Relaxed point defects in CuZn3InS5 (P1)

Each is one defect in a periodic cell, named by the atoms that it adds and removes. Nearby atoms may have rearranged, and its site needn't be the most stable one. Unless it was free, the lattice is the bulk crystal's, which may come from another functional.

Zn in place of one Cu atom (Cu7In8S40Zn25, charge +1), relaxed in r2SCAN:
80
Lattice="6.3189 3.3323 9.6109 6.3229 -3.3293 -9.6107 0.0009 13.3154 -0.0036" pbc="T T T"
S 5.496 -2.354 -7.698
In 6.273 -0.023 -7.693
S 5.497 4.314 -7.702
In 6.319 6.647 -7.69
S 8.665 3.329 -5.766
S 8.668 9.946 -5.755
S 5.468 1.17 -5.688
Zn 6.31 3.346 -5.749
S 5.466 7.824 -5.689
Zn 6.352 9.987 -5.742
S 8.659 6.633 -3.967
Zn 6.278 -0.005 -3.856
S 8.655 -0.03 -3.93
Zn 3.152 4.447 -3.942
S 5.501 4.464 -3.864
Zn 9.494 4.466 -3.909
Zn 6.318 6.664 -3.861
Zn 3.152 11.097 -3.941
S 5.501 11.117 -3.864
Zn 9.491 11.059 -3.937
Zn 6.272 3.36 -1.975
Zn 6.276 10.017 -1.966
In 3.174 1.072 -1.92
S 5.655 1.108 -1.902
In 9.511 1.098 -1.872
S 2.328 3.428 -1.944
S 8.647 3.435 -1.947
In 3.174 7.742 -1.938
In 9.497 7.735 -1.925
S 5.654 7.765 -1.905
S 2.326 10.095 -1.946
S 8.648 10.093 -1.948
S 5.502 4.511 -0.101
S 11.82 4.509 -0.097
S 5.499 11.161 -0.099
S 11.822 11.166 -0.099
Zn 3.177 4.467 -0.013
Zn 9.486 4.468 0.021
Cu 0.015 6.659 0.003
Cu 6.345 6.663 0.001
Zn 3.171 11.098 0.021
Zn 9.497 11.096 0.024
Cu 0.019 13.309 0.003
Cu 6.337 13.307 0.002
S 2.307 6.611 0.087
S 8.632 6.622 0.101
S 2.309 13.266 0.096
S 8.627 13.262 0.099
S 5.497 0.973 1.918
S 2.473 3.304 1.916
In 6.335 3.286 1.878
S 8.805 3.328 1.932
S 5.501 7.643 1.909
Zn 3.173 7.753 1.941
S 2.483 9.98 1.938
In 6.33 9.983 1.92
S 8.807 9.984 1.937
Zn 3.167 1.017 1.998
Zn 9.471 1.072 1.999
Zn 9.474 7.74 1.997
Zn 3.151 4.491 3.827
Cu 9.487 4.474 3.826
Cu 3.175 11.128 3.825
Cu 9.493 11.131 3.825
S 5.494 4.493 3.917
S 8.673 6.623 3.852
Zn 6.37 6.711 3.863
S 5.466 11.153 3.921
Zn 6.368 13.311 3.867
S 8.677 13.282 3.85
S 8.656 3.309 5.648
S 8.656 9.964 5.643
S 5.5 14.438 5.745
Zn 6.329 3.296 5.785
S 5.503 7.79 5.753
Zn 6.32 9.995 5.751
Zn 6.281 6.693 7.648
Zn 6.278 13.346 7.65
S 5.657 4.439 7.707
S 5.652 11.096 7.705

Zn in place of one In atom (Cu8In7S40Zn25, charge -1), relaxed in r2SCAN:
80
Lattice="6.3189 3.3323 9.6109 6.3229 -3.3293 -9.6107 0.0009 13.3154 -0.0036" pbc="T T T"
S 5.498 -2.343 -7.693
In 6.318 -0.009 -7.697
S 5.503 4.31 -7.697
In 6.314 6.64 -7.69
S 8.673 9.959 -5.766
S 5.475 1.171 -5.688
S 8.68 3.308 -5.742
Zn 6.363 3.35 -5.743
S 5.476 7.817 -5.676
Zn 6.359 9.987 -5.741
S 8.665 -0.045 -3.958
Zn 3.154 4.461 -3.971
Zn 6.326 -0.007 -3.863
S 5.502 4.473 -3.86
Zn 9.456 4.518 -3.93
S 8.694 6.691 -3.864
Zn 9.459 11.05 -3.891
Zn 3.153 11.099 -3.934
S 5.504 11.113 -3.852
Zn 6.387 6.668 -3.838
S 2.333 3.438 -1.961
Zn 6.283 3.364 -1.97
Zn 6.341 10 -1.964
In 3.169 1.081 -1.924
S 5.649 1.108 -1.908
In 9.485 1.08 -1.926
S 8.65 3.43 -1.943
In 3.166 7.74 -1.929
Zn 9.496 7.737 -1.931
S 5.631 7.766 -1.902
S 8.682 9.99 -1.945
S 2.301 10.092 -1.947
S 5.498 4.513 -0.099
S 11.825 4.506 -0.1
S 5.503 11.152 -0.103
S 11.817 11.165 -0.098
Zn 3.163 4.465 0.015
Zn 9.477 4.533 -0.002
Cu 6.383 6.662 -0.001
S 8.669 6.677 -0.009
Zn 3.169 11.088 0.023
Zn 9.472 11.057 -0.023
Cu 0.022 13.31 0.005
Cu 6.343 13.307 0.001
S 2.294 6.621 0.095
S 2.32 13.268 0.096
S 8.639 13.253 0.086
S 5.501 0.991 1.912
S 2.481 3.333 1.933
In 6.329 3.323 1.914
S 8.811 3.336 1.906
S 5.495 7.641 1.904
Zn 9.461 7.707 1.911
In 6.33 9.971 1.925
S 8.811 9.979 1.938
Zn 3.157 1.082 2.002
Zn 9.47 1.075 1.982
Zn 3.149 7.734 1.996
S 2.48 9.988 1.952
Cu 3.17 4.479 3.837
Cu 9.492 4.479 3.809
S 8.677 6.634 3.822
Cu 9.493 11.131 3.832
S 8.673 13.292 3.847
S 5.472 4.503 3.918
Zn 6.36 6.681 3.864
Cu 3.156 11.12 3.875
S 5.464 11.154 3.914
Zn 6.351 13.319 3.87
S 8.658 3.315 5.643
Zn 6.313 3.324 5.749
S 5.495 7.791 5.744
S 8.629 9.972 5.652
Zn 6.273 10.013 5.798
S 5.499 14.449 5.751
Zn 6.27 6.694 7.637
Zn 6.224 13.286 7.648
S 5.648 4.437 7.705
S 5.531 11.09 7.701
Cu 6.306 10.015 9.582

In in place of one S atom (Cu8In9S39Zn24, charge +1), loosely relaxed in r2SCAN:
80
Lattice="6.3189 3.3323 9.6109 6.3229 -3.3293 -9.6107 0.0009 13.3154 -0.0036" pbc="T T T"
S 5.513 -2.361 -7.709
In 6.346 -0.049 -7.668
S 5.506 4.355 -7.667
In 6.292 6.723 -7.707
S 5.499 1.186 -5.708
Zn 6.362 3.34 -5.709
S 8.701 3.3 -5.743
S 5.473 7.835 -5.689
S 8.681 9.87 -5.723
Zn 6.368 9.997 -5.747
S 8.67 -0.013 -3.979
Zn 3.164 4.555 -3.967
S 8.663 6.603 -3.995
Zn 3.177 11.118 -3.991
Zn 9.49 11.109 -3.97
Zn 6.335 0.001 -3.87
Zn 9.502 4.441 -3.864
S 5.508 4.475 -3.868
S 5.518 11.14 -3.89
Zn 6.316 6.675 -3.849
In 3.174 1.041 -1.972
S 2.335 3.439 -1.956
Zn 6.256 3.356 -1.985
S 8.629 3.407 -1.951
In 9.434 7.779 -1.982
Zn 6.276 10.007 -2.007
S 8.654 10.131 -1.97
S 2.339 10.183 -2.031
S 5.651 1.111 -1.922
In 9.516 1.055 -1.935
S 5.664 7.791 -1.947
In 3.091 7.731 -1.679
S 11.765 4.421 -0.11
S 5.473 4.508 -0.087
Zn 3.197 11.137 -0.109
S 5.52 11.175 -0.137
S 11.826 11.183 -0.135
Cu 0.041 0.005 -0.005
Cu 6.358 0.003 -0.028
Zn 9.409 4.42 0.018
Cu 6.304 6.686 -0.049
Cu 11.935 6.673 -0.046
Zn 9.503 11.12 -0.01
Zn 3.257 3.958 0.09
S 8.624 6.619 0.072
S 2.328 13.283 0.079
S 8.644 13.276 0.077
In 1.865 6.309 0.545
S 2.462 10.043 1.849
S 5.535 0.96 1.898
In 6.336 3.299 1.94
S 8.81 3.322 1.946
S 5.54 7.678 1.91
In 6.383 10.036 1.876
S 8.849 10.002 1.918
Zn 3.214 0.908 2.039
Zn 9.495 1.069 1.969
Zn 9.421 7.746 1.988
S 2.51 3.133 2.064
Zn 3.391 8.099 2.48
Cu 3.204 4.478 3.815
Cu 9.526 4.501 3.801
Cu 3.202 11.061 3.792
Cu 9.504 11.147 3.834
S 8.695 13.292 3.814
S 5.489 4.519 3.912
S 8.709 6.642 3.865
Zn 6.408 6.665 3.867
S 5.489 11.142 3.899
Zn 6.391 13.314 3.856
S 8.669 3.333 5.589
Zn 6.338 3.323 5.731
S 5.518 7.796 5.734
Zn 6.397 9.979 5.712
S 8.694 10.034 5.663
S 5.504 14.456 5.709
Zn 6.28 6.666 7.603
S 5.626 11.134 7.641
Zn 6.333 13.404 7.608
S 5.671 4.428 7.689

In in place of one S atom (Cu8In9S39Zn24, charge +3), relaxed in r2SCAN:
80
Lattice="6.3189 3.3323 9.6109 6.3229 -3.3293 -9.6107 0.0009 13.3154 -0.0036" pbc="T T T"
S 5.452 -2.331 -7.782
In 6.257 6.523 -7.819
In 6.285 0.021 -7.699
S 5.482 4.236 -7.71
In 8.273 9.282 -6.098
S 8.671 3.309 -5.761
Zn 5.269 10.031 -5.752
S 5.461 1.168 -5.69
Zn 6.362 3.331 -5.736
S 5.602 7.771 -5.727
S 8.64 -0.008 -4.001
Zn 3.158 4.443 -3.951
Zn 6.29 0.026 -3.869
S 5.499 4.445 -3.868
Zn 9.5 4.398 -3.933
S 8.647 6.625 -3.918
Zn 3.052 11.172 -3.877
Zn 6.296 6.604 -3.788
S 5.434 11.149 -3.809
Zn 9.648 11.356 -3.527
In 3.166 1.125 -1.991
Zn 6.265 3.36 -1.965
S 8.631 3.458 -1.952
Zn 6.241 9.985 -1.964
S 8.629 10.053 -1.967
S 5.637 1.109 -1.913
In 9.484 1.135 -1.938
S 2.318 3.459 -1.947
In 3.18 7.724 -1.919
In 9.561 7.712 -1.882
S 5.655 7.756 -1.895
S 2.323 10.087 -1.934
S 5.481 4.507 -0.108
S 11.81 4.5 -0.121
S 5.53 11.166 -0.101
S 11.81 11.158 -0.143
Cu 6.339 0.003 -0.036
Zn 3.162 4.473 0.006
Zn 9.488 4.471 0.006
Cu 0.019 6.629 -0.014
Cu 6.338 6.641 0.008
Zn 3.227 11.114 -0.03
Zn 9.482 11.114 0.014
S 8.615 13.261 0.036
S 2.301 6.622 0.096
S 8.62 6.623 0.091
S 2.298 13.261 0.07
Zn 3.331 1.317 1.578
S 5.546 1.002 1.889
Zn 9.387 1.133 1.881
In 6.338 3.386 1.916
S 8.805 3.364 1.924
S 5.514 7.641 1.906
In 6.394 9.936 1.87
S 2.453 9.981 1.876
S 8.866 9.992 1.932
S 2.46 3.359 1.957
Zn 3.196 7.66 1.981
Zn 9.465 7.71 1.994
Cu 3.181 4.514 3.826
Cu 9.492 4.499 3.81
Cu 3.437 10.469 3.84
Cu 9.552 11.18 3.819
Zn 6.357 13.314 3.832
S 8.708 13.331 3.829
S 5.454 4.518 3.913
S 8.667 6.634 3.853
Zn 6.365 6.678 3.87
S 5.555 11.121 3.905
S 8.623 3.355 5.616
S 8.715 9.986 5.624
Zn 6.306 3.383 5.736
S 5.505 7.794 5.745
S 5.541 14.45 5.723
Zn 6.391 9.945 5.771
Zn 6.276 6.688 7.633
Zn 6.295 13.322 7.628
S 5.636 4.437 7.7
S 5.692 11.083 7.689
Cu 6.325 16.614 9.564

In in place of one S atom (Cu8In9S39Zn24, charge -1), loosely relaxed in r2SCAN:
80
Lattice="6.3189 3.3323 9.6109 6.3229 -3.3293 -9.6107 0.0009 13.3154 -0.0036" pbc="T T T"
S 5.517 -2.347 -7.689
In 6.406 -0.03 -7.668
In 6.368 6.668 -7.686
S 5.417 4.368 -7.584
S 5.487 1.178 -5.704
Zn 6.404 3.335 -5.685
S 5.485 7.824 -5.69
Zn 6.365 9.989 -5.733
S 8.676 9.968 -5.669
S 8.704 3.313 -5.61
S 8.668 0.006 -3.956
Zn 3.129 4.482 -3.983
Zn 6.329 0.001 -3.868
S 8.698 6.618 -3.938
Zn 6.348 6.657 -3.863
Zn 3.162 11.058 -3.939
S 5.515 11.131 -3.866
Zn 9.516 11.154 -3.916
Zn 9.502 4.439 -3.814
S 5.489 4.466 -3.848
S 2.316 3.274 -2.081
In 3.186 0.968 -1.968
Zn 6.296 10.016 -1.98
S 2.364 10.112 -1.984
S 5.663 1.086 -1.905
In 9.492 1.08 -1.909
Zn 6.222 3.362 -1.946
S 8.604 3.416 -1.887
S 5.79 7.781 -1.941
In 9.455 7.761 -1.909
S 8.682 10.132 -1.939
In 3.236 7.559 -1.731
Zn 3.015 4.288 -0.103
S 11.75 4.396 -0.09
S 5.424 4.487 -0.084
S 5.505 11.154 -0.105
S 11.839 11.154 -0.098
Cu 6.272 6.653 0.023
Zn 3.16 11.082 -0.037
Zn 9.516 11.113 0.025
Cu 0.039 13.304 0.012
Cu 6.354 13.293 0.004
Zn 9.413 4.418 0.066
S 8.611 6.611 0.123
Cu 11.963 6.64 0.062
S 2.328 13.259 0.093
S 8.65 13.27 0.106
In 1.966 6.481 0.467
S 5.52 0.945 1.928
In 6.278 3.301 1.908
S 5.413 7.665 1.932
In 6.299 9.972 1.922
S 8.779 9.997 1.91
Zn 3.18 0.962 2.043
Zn 9.499 1.077 1.999
S 2.539 3.176 1.988
S 8.769 3.302 1.97
Zn 9.387 7.758 2.041
S 2.499 10.237 2.038
Zn 3.035 7.996 2.164
Cu 3.168 4.48 3.807
Cu 9.515 4.473 3.818
Cu 9.519 11.118 3.796
S 8.71 13.263 3.828
S 5.464 4.49 3.924
S 8.636 6.59 3.852
Zn 6.325 6.669 3.854
Zn 6.406 13.312 3.872
Cu 3.251 11.211 3.959
S 5.517 11.15 3.963
S 8.669 3.26 5.587
S 8.696 9.977 5.589
Zn 6.339 3.317 5.737
S 5.513 7.784 5.772
Zn 6.41 9.956 5.77
S 5.529 14.435 5.752
Zn 6.294 6.64 7.621
S 5.643 4.4 7.704
S 5.655 11.09 7.722
Zn 6.366 13.359 7.654

In in place of one S atom (Cu8In9S39Zn24, charge -3), loosely relaxed in r2SCAN:
80
Lattice="6.3189 3.3323 9.6109 6.3229 -3.3293 -9.6107 0.0009 13.3154 -0.0036" pbc="T T T"
Cu 6.36 3.277 -9.552
S 5.485 -2.308 -7.699
In 6.318 0.014 -7.706
S 5.482 4.309 -7.689
In 6.353 6.626 -7.62
S 8.644 9.888 -5.983
S 8.681 3.382 -5.771
S 5.472 1.211 -5.712
Zn 6.379 3.372 -5.745
Zn 6.346 10.026 -5.743
S 5.508 7.831 -5.625
S 8.617 0.109 -4.225
Zn 9.388 11.131 -4.218
Zn 6.352 -0.011 -3.897
Zn 3.197 4.455 -3.923
S 8.698 6.594 -3.888
Zn 3.067 11.133 -3.93
S 5.372 11.171 -3.936
Zn 9.413 4.392 -3.805
S 5.532 4.479 -3.843
Zn 6.393 6.693 -3.766
In 3.198 1.1 -1.981
S 8.717 3.207 -1.955
Zn 6.437 3.339 -1.993
S 2.288 3.431 -1.974
Zn 6.172 10.131 -1.974
In 9.639 -0.235 -1.914
S 5.656 1.097 -1.933
In 3.12 7.772 -1.879
S 5.581 7.823 -1.872
In 9.622 7.935 -1.883
S 2.272 10.137 -1.919
In 8.624 10.434 -1.939
S 5.521 4.495 -0.15
Zn 9.427 4.368 -0.116
S 11.807 4.482 -0.123
S 2.265 0.015 0.015
Cu 6.295 0.013 0.023
Cu 12.597 0.003 -0.014
Zn 3.198 4.446 -0.047
Cu 6.38 6.658 -0.037
S 11.852 11.145 0.021
S 5.352 11.222 -0.038
S 8.664 6.542 0.073
S 2.34 6.594 0.143
Zn 3.06 11.152 0.07
Zn 9.403 11.155 0.331
S 8.546 13.395 0.343
S 5.465 1.037 1.922
Zn 3.138 1.109 1.888
In 6.339 3.348 1.891
S 2.48 3.353 1.86
S 5.536 7.652 1.892
Zn 9.439 7.662 1.945
In 6.322 10.007 1.879
S 8.806 3.414 1.958
Zn 3.209 7.743 1.995
S 2.495 9.961 1.963
Zn 9.471 1.194 2.089
S 8.782 9.914 2.169
Cu 3.195 4.599 3.673
Cu 9.517 4.533 3.822
Zn 6.373 13.311 3.834
S 5.477 4.534 3.884
Zn 6.365 6.698 3.869
S 8.676 6.65 3.885
Cu 3.162 11.083 3.9
S 5.467 11.148 3.921
Cu 9.554 11.156 3.929
S 8.677 13.272 3.877
S 8.644 3.352 5.607
Zn 6.315 3.334 5.727
S 5.49 7.787 5.744
Zn 6.344 9.972 5.739
S 8.686 9.957 5.697
S 5.544 14.456 5.663
Zn 6.186 6.611 7.623
S 5.569 4.358 7.66
S 5.844 11.037 7.719
Zn 6.166 13.352 7.651

In in place of one S atom (Cu8In9S39Zn24, charge +2, atomic moments summing to 0.7 μB), loosely relaxed in r2SCAN:
80
Lattice="6.3189 3.3323 9.6109 6.3229 -3.3293 -9.6107 0.0009 13.3154 -0.0036" pbc="T T T"
S 5.507 -2.383 -7.706
In 6.3 -0.076 -7.653
S 5.508 4.354 -7.651
In 6.279 6.731 -7.697
S 8.683 9.92 -5.763
S 5.495 1.179 -5.693
Zn 6.354 3.333 -5.692
S 8.694 3.296 -5.746
S 5.469 7.841 -5.674
Zn 6.369 10.002 -5.737
S 8.669 -0.019 -3.984
Zn 3.172 4.491 -3.978
S 8.662 6.616 -3.999
Zn 3.172 11.094 -3.981
Zn 9.486 11.105 -3.967
Zn 6.335 -0.002 -3.855
Zn 9.499 4.449 -3.861
S 5.507 4.475 -3.858
Zn 6.32 6.665 -3.858
S 5.51 11.133 -3.879
In 3.186 1.023 -1.979
S 2.328 3.425 -1.981
Zn 6.287 3.352 -1.989
In 9.442 7.776 -1.977
Zn 6.276 10.023 -1.992
S 2.339 10.123 -1.987
S 8.646 10.12 -1.964
In 9.514 1.045 -1.933
S 5.657 1.116 -1.913
S 8.651 3.409 -1.944
In 3.147 7.725 -1.868
S 5.656 7.781 -1.929
S 11.804 4.433 -0.103
S 5.526 4.51 -0.089
Zn 3.209 11.141 -0.074
S 5.525 11.178 -0.123
S 11.824 11.176 -0.133
Cu 6.351 0.014 -0.012
Zn 3.347 3.925 -0.007
Zn 9.432 4.425 0.025
Cu 6.322 6.693 -0.038
Cu 11.954 6.674 -0.026
Zn 9.497 11.122 -0.004
Cu 0.039 13.312 -0.01
S 8.636 6.618 0.074
S 2.325 13.285 0.074
S 8.635 13.272 0.082
In 1.864 6.438 0.552
S 5.517 0.981 1.903
S 8.826 3.316 1.946
S 5.543 7.679 1.915
S 2.453 10.036 1.861
In 6.38 10.039 1.889
S 8.847 9.995 1.929
Zn 3.193 0.992 2.001
Zn 9.485 1.058 1.975
S 2.486 3.276 1.981
In 6.357 3.296 1.952
Zn 9.419 7.739 1.991
Zn 3.405 8.104 2.506
Cu 3.209 4.479 3.828
Cu 9.524 4.479 3.816
Cu 3.185 11.099 3.792
Cu 9.493 11.142 3.83
S 8.675 13.283 3.824
S 5.489 4.511 3.915
S 8.703 6.616 3.852
Zn 6.402 6.652 3.867
S 5.476 11.155 3.9
Zn 6.369 13.332 3.862
S 8.664 3.3 5.6
S 8.669 9.986 5.628
Zn 6.331 3.324 5.74
S 5.514 7.791 5.73
Zn 6.348 9.978 5.707
S 5.5 14.458 5.724
Zn 6.266 6.657 7.598
Zn 6.312 13.394 7.61
S 5.668 4.424 7.698
S 5.635 11.121 7.651

In in place of one S atom (Cu8In9S39Zn24, charge -2, atomic moments summing to 0.6 μB), loosely relaxed in r2SCAN:
80
Lattice="6.3189 3.3323 9.6109 6.3229 -3.3293 -9.6107 0.0009 13.3154 -0.0036" pbc="T T T"
S 5.488 -2.314 -7.692
In 6.316 0.016 -7.709
S 5.489 4.298 -7.693
In 6.358 6.603 -7.607
S 8.647 9.895 -5.866
S 8.676 3.371 -5.771
S 5.461 1.202 -5.713
Zn 6.373 3.359 -5.74
Zn 6.327 10.017 -5.734
S 5.491 7.824 -5.638
Zn 9.518 11.283 -4.291
S 8.597 0.12 -4.204
Zn 6.306 -0.01 -3.89
Zn 3.194 4.451 -3.926
S 8.683 6.586 -3.893
Zn 3.063 11.118 -3.929
S 5.369 11.163 -3.93
Zn 9.413 4.378 -3.805
S 5.529 4.468 -3.843
Zn 6.371 6.68 -3.773
In 3.19 1.098 -1.953
S 8.715 3.191 -1.952
Zn 6.432 3.339 -1.988
S 2.288 3.432 -1.971
Zn 6.166 10.12 -1.978
In 9.636 -0.1 -1.904
S 5.652 1.093 -1.92
In 3.12 7.755 -1.904
S 5.583 7.817 -1.879
In 9.601 7.916 -1.903
S 2.266 10.122 -1.923
In 8.632 10.482 -1.934
Zn 9.427 4.365 -0.119
S 5.517 4.493 -0.146
S 11.803 4.483 -0.122
Cu 12.609 0.008 -0.006
Zn 3.194 4.442 -0.039
Cu 6.376 6.654 -0.038
S 11.877 11.143 0.014
S 5.357 11.212 -0.046
S 2.27 13.316 0.049
Cu 6.278 13.322 0.028
S 8.662 6.546 0.055
Cu 0.038 6.603 0.052
S 2.337 6.593 0.129
Zn 3.063 11.139 0.059
S 8.535 13.394 0.344
Zn 9.552 11.29 0.398
S 5.457 1.031 1.929
Zn 3.125 1.079 1.938
S 2.479 3.331 1.87
In 6.335 3.347 1.892
S 5.53 7.643 1.889
Zn 9.453 7.646 1.932
In 6.295 9.998 1.885
S 8.802 3.409 1.955
Zn 3.201 7.735 1.991
S 2.499 9.966 1.964
Zn 9.478 1.2 2.106
S 8.777 9.915 2.051
Cu 3.189 4.591 3.676
Cu 9.503 4.532 3.823
Zn 6.372 13.301 3.818
S 5.472 4.525 3.891
Zn 6.36 6.694 3.867
S 8.672 6.658 3.871
Cu 3.164 11.076 3.901
S 5.467 11.146 3.925
Cu 9.525 11.129 3.861
S 8.671 13.263 3.871
S 8.659 3.343 5.62
Zn 6.338 3.352 5.73
S 5.484 7.782 5.739
Zn 6.342 9.96 5.743
S 8.681 9.956 5.66
S 5.548 14.459 5.669
Zn 6.193 6.632 7.622
Zn 6.179 13.322 7.648
S 5.593 4.365 7.67
S 5.822 11.027 7.716

In in place of one S atom (Cu8In9S39Zn24, charge -4, atomic moments summing to 0.7 μB), loosely relaxed in r2SCAN:
80
Lattice="6.3189 3.3323 9.6109 6.3229 -3.3293 -9.6107 0.0009 13.3154 -0.0036" pbc="T T T"
Cu 6.343 3.297 -9.554
S 5.48 -2.297 -7.696
In 6.321 0.019 -7.705
S 5.478 4.322 -7.682
In 6.329 6.654 -7.657
S 8.637 9.879 -5.985
S 8.686 3.35 -5.782
Zn 6.386 3.374 -5.75
S 5.461 1.225 -5.725
Zn 6.341 10.032 -5.742
S 5.505 7.834 -5.626
S 8.584 0.057 -4.271
Zn 9.368 11.113 -4.189
Zn 6.347 -0.012 -3.912
Zn 3.216 4.476 -3.938
S 8.703 6.534 -3.936
Zn 3.057 11.122 -3.903
S 5.359 11.17 -3.935
Zn 9.425 4.342 -3.812
S 5.547 4.482 -3.849
Zn 6.407 6.695 -3.774
In 3.181 1.112 -1.983
Zn 6.438 3.332 -1.993
S 2.369 3.481 -1.971
Zn 6.169 10.095 -1.989
In 9.738 -0.225 -1.9
S 5.648 1.095 -1.937
S 8.718 3.193 -1.947
In 3.11 7.747 -1.877
S 5.573 7.802 -1.877
In 9.548 7.888 -1.892
S 2.247 10.121 -1.911
In 8.607 10.386 -1.929
Zn 9.444 4.342 -0.108
S 5.54 4.497 -0.143
S 11.817 4.498 -0.118
S 5.342 11.212 -0.054
S 2.282 0.016 0.021
Cu 6.275 0.009 0.02
Cu 12.618 0.046 -0.015
Zn 3.225 4.47 -0.027
Cu 6.382 6.666 -0.03
S 11.84 11.199 -0.005
S 8.66 6.496 0.112
Zn 3.054 11.144 0.058
S 2.319 6.592 0.164
Zn 9.371 11.122 0.322
S 8.508 13.341 0.396
S 2.479 3.342 1.837
S 5.459 1.044 1.927
Zn 3.138 1.107 1.896
In 6.345 3.346 1.902
S 5.527 7.664 1.893
In 6.333 10.019 1.865
S 8.809 3.39 1.965
Zn 3.197 7.746 1.997
Zn 9.44 7.657 1.951
S 2.48 9.96 1.951
Zn 9.455 1.161 2.09
S 8.782 9.9 2.197
Cu 3.188 4.565 3.665
Cu 9.51 4.529 3.815
Zn 6.366 13.335 3.849
S 5.474 4.541 3.88
S 8.672 6.648 3.892
Zn 6.359 6.706 3.868
Cu 3.163 11.074 3.882
S 5.464 11.164 3.907
S 8.669 13.268 3.905
Cu 9.55 11.157 3.95
S 8.658 3.346 5.603
Zn 6.327 3.374 5.749
S 5.494 7.807 5.736
S 8.661 9.95 5.691
Zn 6.325 9.993 5.738
S 5.538 14.493 5.667
Zn 6.285 6.694 7.617
Zn 6.139 13.36 7.645
S 5.73 4.492 7.661
S 5.812 11.046 7.716

In in place of one Cu atom (Cu7In9S40Zn24, charge +2), relaxed in r2SCAN:
80
Lattice="6.3189 3.3323 9.6109 6.3229 -3.3293 -9.6107 0.0009 13.3154 -0.0036" pbc="T T T"
S 5.495 -2.38 -7.701
In 6.188 -0.04 -7.713
S 5.494 4.324 -7.721
In 6.311 6.66 -7.69
Zn 6.234 3.376 -5.754
S 8.624 3.46 -5.772
S 8.661 9.95 -5.754
S 5.493 1.168 -5.68
S 5.462 7.822 -5.687
Zn 6.346 9.977 -5.738
S 8.655 6.661 -3.963
Zn 3.148 4.458 -3.949
S 5.493 4.482 -3.859
Zn 9.507 4.527 -3.858
Zn 6.317 6.678 -3.856
Zn 9.516 10.979 -3.914
Zn 3.147 11.088 -3.933
S 5.493 11.103 -3.863
S 8.622 -0.095 -3.814
Zn 6.21 -0.023 -3.821
S 2.33 3.428 -1.956
Zn 6.268 3.36 -1.993
In 3.172 7.744 -1.953
Zn 6.27 10.011 -1.961
In 3.171 1.073 -1.918
S 5.649 1.116 -1.884
S 8.644 3.439 -1.944
In 9.498 7.734 -1.908
S 5.645 7.766 -1.903
S 2.323 10.089 -1.944
S 8.642 10.084 -1.93
In 9.531 1.123 -1.788
Zn 3.199 4.505 -0.077
S 5.516 4.515 -0.109
S 11.818 4.519 -0.113
S 5.493 11.157 -0.1
S 11.82 11.162 -0.105
Zn 9.486 4.48 0.022
Cu 0.017 6.662 -0.003
Cu 6.347 6.67 -0.008
Zn 3.17 11.097 0.009
Zn 9.502 11.087 0.031
Cu 0.014 13.298 -0.001
Cu 6.328 13.296 0.004
S 2.305 6.624 0.088
S 8.625 6.621 0.108
S 8.612 13.247 0.122
S 2.3 13.259 0.087
S 2.424 3.243 1.799
In 6.379 3.243 1.815
S 5.506 0.957 1.925
S 8.833 3.309 1.928
S 5.508 7.652 1.899
Zn 3.197 7.817 1.881
S 2.473 10.01 1.937
In 6.333 9.997 1.918
S 8.806 9.984 1.94
Zn 3.189 0.941 1.986
Zn 9.475 1.036 2.015
Zn 9.472 7.745 1.99
In 3.139 4.484 3.824
Cu 9.496 4.473 3.822
S 8.687 6.621 3.848
Cu 3.178 11.137 3.826
Cu 9.494 11.126 3.826
S 5.618 4.488 3.908
Zn 6.4 6.78 3.853
S 5.462 11.151 3.92
Zn 6.379 13.295 3.873
S 8.677 13.272 3.863
S 8.675 3.307 5.646
S 8.652 9.963 5.639
S 5.503 7.799 5.749
S 5.508 14.432 5.744
Zn 6.366 3.263 5.837
Zn 6.323 10.008 5.752
Zn 6.289 6.701 7.639
S 5.665 4.448 7.711
S 5.648 11.093 7.706
Zn 6.281 13.335 7.655

In in place of one Cu atom (Cu7In9S40Zn24, charge +1, atomic moments summing to 0.7 μB), relaxed in r2SCAN:
80
Lattice="6.3189 3.3323 9.6109 6.3229 -3.3293 -9.6107 0.0009 13.3154 -0.0036" pbc="T T T"
S 5.485 -2.39 -7.692
In 6.211 -0.05 -7.738
S 5.484 4.325 -7.733
In 6.327 6.651 -7.692
Zn 6.236 3.386 -5.751
S 8.555 3.623 -5.764
S 5.514 1.158 -5.688
S 5.472 7.818 -5.687
Zn 6.36 9.98 -5.738
S 8.675 9.961 -5.746
Zn 3.153 4.475 -3.972
Zn 9.493 4.541 -3.869
Zn 6.325 6.669 -3.853
S 8.662 6.695 -3.936
Zn 9.502 11.014 -3.892
Zn 3.153 11.084 -3.929
S 5.49 11.091 -3.862
Zn 6.229 -0.028 -3.808
S 5.485 4.481 -3.842
S 8.585 -0.138 -3.726
S 2.324 3.442 -2.01
Zn 6.276 3.362 -1.976
S 8.65 3.433 -1.95
Zn 6.279 10.012 -1.962
S 2.318 10.071 -1.958
In 3.167 1.091 -1.906
S 5.64 1.122 -1.875
In 3.174 7.729 -1.942
In 9.505 7.74 -1.883
S 5.648 7.765 -1.9
S 8.645 10.073 -1.911
In 9.516 1.097 -1.796
Zn 3.182 4.463 -0.084
S 5.508 4.503 -0.095
S 11.804 4.524 -0.127
S 5.501 11.161 -0.105
S 11.814 11.159 -0.102
Zn 9.481 4.465 0.014
Cu 0.034 6.655 -0.001
Cu 6.333 6.662 0
Zn 3.179 11.087 -0.025
Zn 9.494 11.1 0.033
Cu 0.01 13.296 0.004
Cu 6.332 13.307 0.01
S 2.322 6.608 0.097
S 8.614 6.607 0.106
S 2.296 13.221 0.06
S 8.615 13.254 0.151
S 2.37 3.132 1.648
S 5.5 0.973 1.926
In 6.391 3.264 1.855
S 8.857 3.301 1.927
S 5.498 7.651 1.91
Zn 3.176 7.829 1.909
S 2.487 10.04 1.915
In 6.328 9.99 1.917
S 8.804 9.987 1.943
Zn 3.174 0.934 1.959
Zn 9.476 1.033 2.036
Zn 9.471 7.749 1.968
In 3.105 4.515 3.776
Cu 9.508 4.471 3.828
S 8.715 6.632 3.831
Cu 3.175 11.142 3.829
Cu 9.502 11.131 3.825
S 5.732 4.487 3.928
Zn 6.419 6.748 3.856
S 5.462 11.154 3.921
Zn 6.361 13.311 3.876
S 8.663 13.269 3.878
S 8.645 9.976 5.636
S 8.702 3.302 5.662
S 5.497 7.791 5.743
Zn 6.385 3.278 5.832
Zn 6.314 9.997 5.75
S 5.506 14.442 5.756
Zn 6.283 6.695 7.637
S 5.656 4.444 7.718
S 5.656 11.088 7.708
Zn 6.273 13.335 7.654
